Relaxed crystal structures

RuIr2 (P-3m1), relaxed in r2SCAN:
{"group": "P-3m1", "cell": {"a": 2.701, "c": 6.634}, "sites": [["Ru", "1a", 0, 0, 0], ["Ir", "2d", "1/3", "2/3", 0.3281]]}

Ho2RuIr3 (P63/mmc), relaxed in r2SCAN:
{"group": "P6_3/mmc", "cell": {"a": 5.313, "c": 8.611}, "sites": [["Ho", "4f", "1/3", "2/3", 0.066], ["Ru", "2a", 0, 0, 0], ["Ir", "6h", 0.8308, 0.6616, 0.25]]}

RuIr (P-6m2), relaxed in r2SCAN:
{"group": "P-6m2", "cell": {"a": 2.72, "c": 4.321}, "sites": [["Ru", "1a", 0, 0, 0], ["Ir", "1d", "1/3", "2/3", 0.5]]}

Ru4Ir5 (I4/mmm), relaxed in r2SCAN:
{"group": "I4/mmm", "cell": {"a": 8.095, "c": 3.815}, "sites": [["Ru", "8i", 0.3375, 0, 0], ["Ir", "2a", 0, 0, 0], ["Ir", "8h", 0.332, 0.332, 0]]}

RuIr5 (Cmmm), relaxed in r2SCAN:
{"group": "Cmmm", "cell": {"a": 3.831, "b": 11.503, "c": 3.83}, "sites": [["Ru", "2a", 0, 0, 0], ["Ir", "2c", 0.5, 0, 0.5], ["Ir", "4i", 0, 0.3355, 0], ["Ir", "4j", 0, 0.166, 0.5]]}

RuIr8 (I4/mmm), relaxed in r2SCAN:
{"group": "I4/mmm", "cell": {"a": 8.138, "c": 3.832}, "sites": [["Ru", "2a", 0, 0, 0], ["Ir", "8h", 0.3351, 0.3351, 0], ["Ir", "8i", 0.332, 0, 0]]}

RuIr4 (I4/m), relaxed in r2SCAN:
{"group": "I4/m", "cell": {"a": 6.058, "c": 3.828}, "sites": [["Ru", "2a", 0, 0, 0], ["Ir", "8h", 0.2012, 0.3987, 0]]}

Ru5Ir7 (Cm), relaxed in r2SCAN:
{"group": "Cm", "cell": {"a": 11.448, "b": 3.815, "c": 8.539, "beta": 116.53}, "sites": [["Ru", "2a", 0, 0, 0], ["Ru", "2a", 0.0819, 0, 0.7535], ["Ru", "2a", 0.169, 0, 0.5045], ["Ru", "2a", 0.4182, 0, 0.7534], ["Ru", "2a", 0.8333, 0, 0.5048], ["Ir", "2a", 0.2506, 0, 0.2563], ["Ir", "2a", 0.3352, 0, 0.0024], ["Ir", "2a", 0.5008, 0, 0.5057], ["Ir", "2a", 0.5847, 0, 0.254], ["Ir", "2a", 0.6641, 0, 0.0009], ["Ir", "2a", 0.7507, 0, 0.7516], ["Ir", "2a", 0.9176, 0, 0.2533]]}

RuIr3 (I4/mmm), relaxed in r2SCAN:
{"group": "I4/mmm", "cell": {"a": 3.826, "c": 7.657}, "sites": [["Ru", "2a", 0, 0, 0], ["Ir", "2b", 0, 0, 0.5], ["Ir", "4d", 0, 0.5, 0.25]]}

Ru2Ir3 (C2/c), relaxed in r2SCAN:
{"group": "C2/c", "cell": {"a": 9.081, "b": 4.718, "c": 6.96, "beta": 110.98}, "sites": [["Ru", "8f", 0.2011, 0.1672, 0.1505], ["Ir", "4e", 0, 0.834, 0.25], ["Ir", "8f", 0.1011, 0.3329, 0.4506]]}

Sm2RuIr3 (P63/mmc), relaxed in r2SCAN:
{"group": "P6_3/mmc", "cell": {"a": 5.377, "c": 8.729}, "sites": [["Sm", "4f", "1/3", "2/3", 0.0666], ["Ru", "2a", 0, 0, 0], ["Ir", "6h", 0.8319, 0.6638, 0.25]]}

Ho (P63/mmc), relaxed in r2SCAN:
{"group": "P6_3/mmc", "cell": {"a": 3.58, "c": 5.729}, "sites": [["Ho", "2c", "1/3", "2/3", 0.25]]}
